Relaxed structures from a DFT study of gaseous HfO(OH); name: hydroxooxohafnium

They can include metastable forms and fragments. An ion may have rearranged or come apart. Learned potentials proposed many of the starting structures.

The neutral form of HfO(OH) (1 H, 1 Hf and 2 O atoms, doublet), relaxed in ωB97X-D3(BJ):
4
pbc="F F F"
Hf 0.612 -0.073 -0.954
O -0.941 -0.582 -1.576
O 0.517 0.336 0.941
H -0.188 0.319 1.589

The cation of HfO(OH) (1 H, 1 Hf and 2 O atoms, charge +1, singlet), relaxed in ωB97X-D3(BJ):
4
pbc="F F F"
Hf 0.623 -0.085 -0.951
O -0.92 -0.542 -1.532
O 0.468 0.299 0.882
H -0.171 0.328 1.601

The anion of HfO(OH) (1 H, 1 Hf and 2 O atoms, charge -1, singlet), relaxed in ωB97X-D3(BJ):
4
pbc="F F F"
Hf 0.731 -0.033 -0.877
O -0.745 -0.609 -1.689
O 0.426 0.371 1.057
H -0.412 0.271 1.51
